Relaxed structures: Ti2CS2

In Ti2CS2 at 6 GPa, every S atom was replaced by O or Se. Each began in the structure of Ti2CS2, and the atoms and the lattice relaxed at 6 GPa within its symmetry.

Ti2CO2 (I4/mmm), at 6 GPa, relaxed in PBE+D3(BJ) (GPAW):
{"group": "I4/mmm", "cell": {"a": 3.817, "c": 7.798}, "sites": [["C", "2b", 0, 0, 0.5], ["O", "4e", 0, 0, 0.1439], ["Ti", "4c", 0, 0.5, 0]]}

Ti2CSe2 (I4/mmm), at 6 GPa, relaxed in PBE+D3(BJ) (GPAW):
{"group": "I4/mmm", "cell": {"a": 4.062, "c": 9.943}, "sites": [["C", "2b", 0, 0, 0.5], ["Se", "4e", 0, 0, 0.1654], ["Ti", "4c", 0, 0.5, 0]]}
